Relaxed structures: C2/m Al2O3(100) on P4mm BaTiO3(110)

4 cells of Al2O3(100) on 3 of BaTiO3(110), with [001] along [1-10]; the film is strained by +4.3% and +0.2% in the plane and −2.0% along its normal. The learned potential PET-MAD placed the film on the substrate, for up to three pairs of terminations. DFT then relaxed up to 6 Å on each side of the interface, with the rest of the substrate held and the rest of the film rigid, and the same atoms of each slab alone.

The interface (64 Al, 21 Ba, 159 O and 21 Ti atoms), relaxed in r2SCAN+rVV10:
265
Lattice="0 5.6231 0 -12.1137 0 0 0 0 56" pbc="T T F"
O -10.14 1.396 7.154
O -6.103 1.396 7.154
O -2.065 1.396 7.154
Ba -8.078 5.618 8.175
Ba -4.04 5.618 8.175
Ba -0.002 5.618 8.175
O -8.149 2.929 8.337
O -4.111 2.929 8.337
O -0.073 2.929 8.337
Ti -10.055 2.592 8.418
Ti -6.017 2.592 8.418
Ti -1.979 2.592 8.418
O -10.158 4.353 9.661
O -6.12 4.353 9.661
O -2.082 4.353 9.661
O -10.129 1.456 9.825
O -6.091 1.456 9.825
O -2.053 1.456 9.825
Ti -10.01 5.542 11.131
Ti -5.972 5.542 11.131
Ti -1.934 5.542 11.131
O -8.167 5.612 11.129
O -4.129 5.612 11.129
O -0.091 5.612 11.129
Ba -12.098 2.79 11.174
Ba -8.06 2.79 11.174
Ba -4.022 2.79 11.174
O -10.139 1.406 12.557
O -6.101 1.406 12.557
O -2.063 1.406 12.557
O -10.139 4.217 12.557
O -6.101 4.217 12.557
O -2.063 4.217 12.557
Ba -12.101 0 13.962
Ba -8.063 0 13.962
Ba -4.025 0 13.962
Ti -10.026 2.812 13.962
O -8.161 2.812 13.962
Ti -5.989 2.812 13.962
O -4.123 2.812 13.962
Ti -1.951 2.812 13.962
O -0.085 2.812 13.962
O -10.139 1.406 15.368
O -6.101 1.406 15.368
O -2.063 1.406 15.368
O -10.139 4.217 15.368
O -6.101 4.217 15.368
O -2.063 4.217 15.368
Ti -10.026 0 16.774
O -8.161 0 16.774
Ti -5.989 0 16.774
O -4.123 0 16.774
Ti -1.951 0 16.774
O -0.085 0 16.774
Ba -12.101 2.812 16.774
Ba -8.063 2.812 16.774
Ba -4.025 2.812 16.774
O -10.139 1.406 18.18
O -6.101 1.406 18.18
O -2.063 1.406 18.18
O -10.139 4.217 18.18
O -6.101 4.217 18.18
O -2.063 4.217 18.18
Ba -12.101 0 19.586
Ba -8.063 0 19.586
Ba -4.025 0 19.586
Ti -10.026 2.812 19.586
O -8.161 2.812 19.586
Ti -5.989 2.812 19.586
O -4.123 2.812 19.586
Ti -1.951 2.812 19.586
O -0.085 2.812 19.586
O -6.109 1.443 20.955
O -10.15 1.45 20.975
O -2.062 1.452 20.98
O -6.1 4.242 21.001
O -2.05 4.244 21.045
O -10.153 4.236 21.052
Ba -8.067 2.825 22.314
Ba -4.01 2.826 22.335
O -8.212 0.022 22.409
O -4.121 0.024 22.396
O -0.095 0.056 22.395
Ba -12.107 2.833 22.404
Ti -10.029 5.594 22.442
Ti -5.954 5.592 22.39
Ti -1.913 5.594 22.446
O -10.13 1.526 23.739
O -6.108 1.491 23.685
O -2.079 1.48 23.763
O -6.141 4.442 23.849
O -2.019 4.403 23.966
O -10.249 4.457 24.002
Ti -9.963 2.749 25.041
Ti -6.019 2.761 24.961
O -8.114 3.061 24.953
O -4.197 3.06 24.962
Ti -1.994 2.733 25.066
O -0.114 2.827 25.291
Ba -8.002 0.071 25.483
Ba -4.12 0.069 25.474
Ba -12.079 0.061 25.792
O -6.133 1.724 26.416
O -9.733 1.71 26.465
O -2.543 1.792 26.466
O -7.763 0.509 28.177
O -4.509 0.519 28.173
O -7.711 3.074 28.248
O -10.838 0.554 28.339
O -1.446 0.564 28.326
Al -9.247 1.832 28.322
Al -6.133 1.863 28.262
Al -3.03 1.858 28.321
O -4.57 3.084 28.254
O -10.771 3.104 28.375
O -1.504 3.111 28.394
Al -0.086 1.888 28.654
Al -7.68 4.621 29.128
Al -4.598 4.633 29.127
Al -10.712 4.65 29.243
Al -1.567 4.665 29.24
O -6.139 4.672 30.031
O -6.138 1.778 30.145
O -9.171 4.668 30.101
O -3.108 4.677 30.102
O -9.189 1.792 30.218
O -3.09 1.797 30.219
O -0.083 4.667 30.193
O -0.082 1.813 30.423
Al -7.645 1.824 31.103
Al -4.633 1.827 31.105
Al -10.638 1.832 31.249
Al -1.641 1.835 31.249
O -7.638 3.387 31.93
O -4.641 3.389 31.931
Al -6.139 4.554 31.914
O -10.652 3.4 32.022
O -1.626 3.402 32.025
Al -0.083 4.526 31.993
Al -9.15 4.552 31.952
Al -3.129 4.554 31.951
O -10.654 0.288 32.133
O -7.642 0.304 32.086
O -4.637 0.306 32.086
O -1.625 0.29 32.132
O -9.168 4.735 33.843
O -6.14 4.735 33.843
O -3.111 4.735 33.843
O -0.083 4.735 33.843
Al -10.683 0.478 34.007
Al -7.655 0.478 34.007
Al -4.626 0.478 34.007
Al -1.598 0.478 34.007
O -9.169 1.631 33.982
O -6.14 1.631 33.982
O -3.112 1.631 33.982
O -0.083 1.631 33.982
Al -9.168 3.2 34.77
Al -6.14 3.2 34.77
Al -3.112 3.2 34.77
Al -0.083 3.2 34.77
O -10.682 3.254 35.694
O -7.654 3.254 35.694
O -4.626 3.254 35.694
O -1.597 3.254 35.694
O -10.683 0.348 35.852
O -7.655 0.348 35.852
O -4.626 0.348 35.852
O -1.598 0.348 35.852
Al -9.169 0.402 36.776
Al -6.141 0.402 36.776
Al -3.112 0.402 36.776
Al -0.084 0.402 36.776
Al -10.683 3.125 37.54
Al -7.655 3.125 37.54
Al -4.626 3.125 37.54
Al -1.598 3.125 37.54
O -9.169 1.972 37.564
O -6.14 1.972 37.564
O -3.112 1.972 37.564
O -0.084 1.972 37.564
O -9.169 4.49 37.703
O -6.14 4.49 37.703
O -3.112 4.49 37.703
O -0.083 4.49 37.703
O -10.682 3.306 39.431
O -7.654 3.306 39.431
O -4.626 3.306 39.431
O -1.597 3.306 39.431
O -10.683 0.202 39.57
O -7.654 0.202 39.57
O -4.626 0.202 39.57
O -1.598 0.202 39.57
Al -9.169 4.672 39.594
Al -6.14 4.672 39.594
Al -3.112 4.672 39.594
Al -0.084 4.672 39.594
Al -10.683 1.772 40.358
Al -7.654 1.772 40.358
Al -4.626 1.772 40.358
Al -1.597 1.772 40.358
O -9.168 1.825 41.282
O -6.14 1.825 41.282
O -3.111 1.825 41.282
O -0.083 1.825 41.282
O -9.169 4.543 41.44
O -6.14 4.543 41.44
O -3.112 4.543 41.44
O -0.084 4.543 41.44
Al -10.683 4.596 42.364
Al -7.655 4.596 42.364
Al -4.626 4.596 42.364
Al -1.598 4.596 42.364
Al -9.169 1.696 43.128
Al -6.141 1.696 43.128
Al -3.112 1.696 43.128
Al -0.084 1.696 43.128
O -10.683 0.543 43.151
O -7.655 0.543 43.151
O -4.626 0.543 43.151
O -1.598 0.543 43.151
O -10.683 3.062 43.291
O -7.654 3.062 43.291
O -4.626 3.062 43.291
O -1.598 3.062 43.291
O -9.168 1.871 45.011
O -6.14 1.871 45.011
O -3.111 1.871 45.011
O -0.083 1.871 45.011
O -9.169 4.37 45.13
O -6.14 4.37 45.13
O -3.112 4.37 45.13
O -0.084 4.37 45.13
Al -10.683 3.229 45.204
Al -7.655 3.229 45.204
Al -4.626 3.229 45.204
Al -1.598 3.229 45.204
Al -9.168 0.322 45.887
Al -6.14 0.322 45.887
Al -3.112 0.322 45.887
Al -0.083 0.322 45.887
O -10.682 0.357 46.791
O -7.654 0.357 46.791
O -4.626 0.357 46.791
O -1.597 0.357 46.791
O -10.681 3.119 47.074
O -7.652 3.119 47.074
O -4.624 3.119 47.074
O -1.596 3.119 47.074
Al -9.166 3.136 48.034
Al -6.138 3.136 48.034
Al -3.11 3.136 48.034
Al -0.081 3.136 48.034
Al -10.68 0.336 48.6
Al -7.652 0.336 48.6
Al -4.623 0.336 48.6
Al -1.595 0.336 48.6
O -9.166 1.54 48.845
O -6.138 1.54 48.845
O -3.109 1.54 48.845
O -0.081 1.54 48.845
O -9.167 4.743 48.822
O -6.139 4.743 48.822
O -3.11 4.743 48.822
O -0.082 4.743 48.822

The strained slab of C2/m Al2O3(100) alone (64 Al and 96 O atoms), relaxed in r2SCAN+rVV10:
160
Lattice="0 5.6231 0 -12.1137 0 0 0 0 33.6" pbc="T T F"
O -10.685 0.634 6.521
O -7.657 0.634 6.521
O -4.629 0.634 6.521
O -1.6 0.635 6.522
O -10.685 3.062 6.546
O -7.657 3.062 6.546
O -4.629 3.062 6.546
O -1.6 3.061 6.546
Al -9.171 1.843 6.763
Al -6.143 1.843 6.763
Al -3.115 1.843 6.763
Al -0.085 1.843 6.763
Al -10.685 4.665 7.336
Al -7.657 4.665 7.336
Al -4.628 4.665 7.336
Al -1.6 4.665 7.336
O -9.171 4.685 8.294
O -6.143 4.685 8.294
O -3.114 4.685 8.294
O -0.086 4.685 8.294
O -9.171 1.822 8.57
O -6.143 1.822 8.57
O -3.114 1.822 8.57
O -0.086 1.822 8.57
Al -10.685 1.859 9.475
Al -7.657 1.859 9.476
Al -4.628 1.859 9.476
Al -1.6 1.859 9.476
O -10.685 3.435 10.226
O -7.657 3.435 10.226
O -4.628 3.435 10.226
O -1.6 3.435 10.226
Al -9.171 4.576 10.167
Al -6.143 4.576 10.167
Al -3.114 4.576 10.167
Al -0.086 4.576 10.167
O -10.685 0.309 10.351
O -7.657 0.309 10.351
O -4.629 0.309 10.351
O -1.6 0.309 10.351
O -9.171 4.744 12.077
O -6.143 4.744 12.077
O -3.114 4.744 12.077
O -0.086 4.744 12.077
Al -10.686 0.486 12.24
Al -7.658 0.486 12.24
Al -4.629 0.486 12.24
Al -1.601 0.486 12.24
O -9.172 1.64 12.216
O -6.143 1.64 12.216
O -3.115 1.64 12.216
O -0.086 1.64 12.216
Al -9.171 3.209 13.004
Al -6.143 3.209 13.004
Al -3.115 3.209 13.004
Al -0.086 3.209 13.004
O -10.685 3.263 13.928
O -7.657 3.263 13.928
O -4.629 3.263 13.928
O -1.6 3.263 13.928
O -10.686 0.357 14.086
O -7.658 0.357 14.086
O -4.629 0.357 14.086
O -1.601 0.357 14.086
Al -9.172 0.411 15.01
Al -6.144 0.411 15.01
Al -3.115 0.411 15.01
Al -0.087 0.411 15.01
O -9.172 1.98 15.798
O -6.143 1.98 15.798
O -3.115 1.98 15.798
O -0.086 1.98 15.798
Al -10.686 3.134 15.774
Al -7.658 3.134 15.774
Al -4.629 3.134 15.774
Al -1.601 3.134 15.774
O -9.172 4.499 15.937
O -6.143 4.499 15.937
O -3.115 4.499 15.937
O -0.086 4.499 15.937
O -10.685 3.315 17.665
O -7.657 3.315 17.665
O -4.629 3.315 17.665
O -1.6 3.315 17.665
O -10.686 0.211 17.804
O -7.657 0.211 17.804
O -4.629 0.211 17.804
O -1.601 0.211 17.804
Al -9.172 4.681 17.828
Al -6.143 4.681 17.828
Al -3.115 4.681 17.828
Al -0.086 4.681 17.828
Al -10.686 1.781 18.592
Al -7.657 1.781 18.592
Al -4.629 1.781 18.592
Al -1.6 1.781 18.592
O -9.171 1.834 19.515
O -6.143 1.834 19.515
O -3.114 1.834 19.515
O -0.086 1.834 19.515
O -9.172 4.552 19.674
O -6.143 4.552 19.674
O -3.115 4.552 19.674
O -0.087 4.552 19.674
Al -10.686 4.605 20.597
Al -7.658 4.605 20.597
Al -4.629 4.605 20.597
Al -1.601 4.605 20.597
O -10.686 0.552 21.385
O -7.658 0.552 21.385
O -4.629 0.552 21.385
O -1.601 0.552 21.385
Al -9.172 1.705 21.362
Al -6.144 1.705 21.362
Al -3.115 1.705 21.362
Al -0.087 1.705 21.362
O -10.686 3.071 21.524
O -7.657 3.071 21.524
O -4.629 3.071 21.524
O -1.601 3.071 21.524
O -9.171 1.88 23.245
O -6.143 1.88 23.245
O -3.114 1.88 23.245
O -0.086 1.88 23.245
Al -10.686 3.238 23.437
Al -7.658 3.238 23.437
Al -4.629 3.238 23.437
Al -1.601 3.238 23.437
O -9.172 4.379 23.364
O -6.143 4.379 23.364
O -3.115 4.379 23.364
O -0.086 4.379 23.364
Al -9.171 0.331 24.12
Al -6.143 0.331 24.12
Al -3.115 0.331 24.12
Al -0.086 0.331 24.12
O -10.685 0.366 25.024
O -7.657 0.366 25.024
O -4.629 0.366 25.024
O -1.6 0.366 25.024
O -10.684 3.127 25.308
O -7.655 3.127 25.308
O -4.627 3.127 25.308
O -1.599 3.127 25.308
Al -9.169 3.146 26.267
Al -6.141 3.146 26.267
Al -3.113 3.146 26.267
Al -0.084 3.146 26.267
Al -10.683 0.344 26.834
Al -7.655 0.344 26.834
Al -4.627 0.344 26.834
Al -1.598 0.344 26.834
O -9.169 1.549 27.079
O -6.141 1.549 27.079
O -3.112 1.549 27.079
O -0.084 1.549 27.079
O -9.17 4.752 27.056
O -6.142 4.752 27.056
O -3.113 4.752 27.056
O -0.085 4.752 27.056
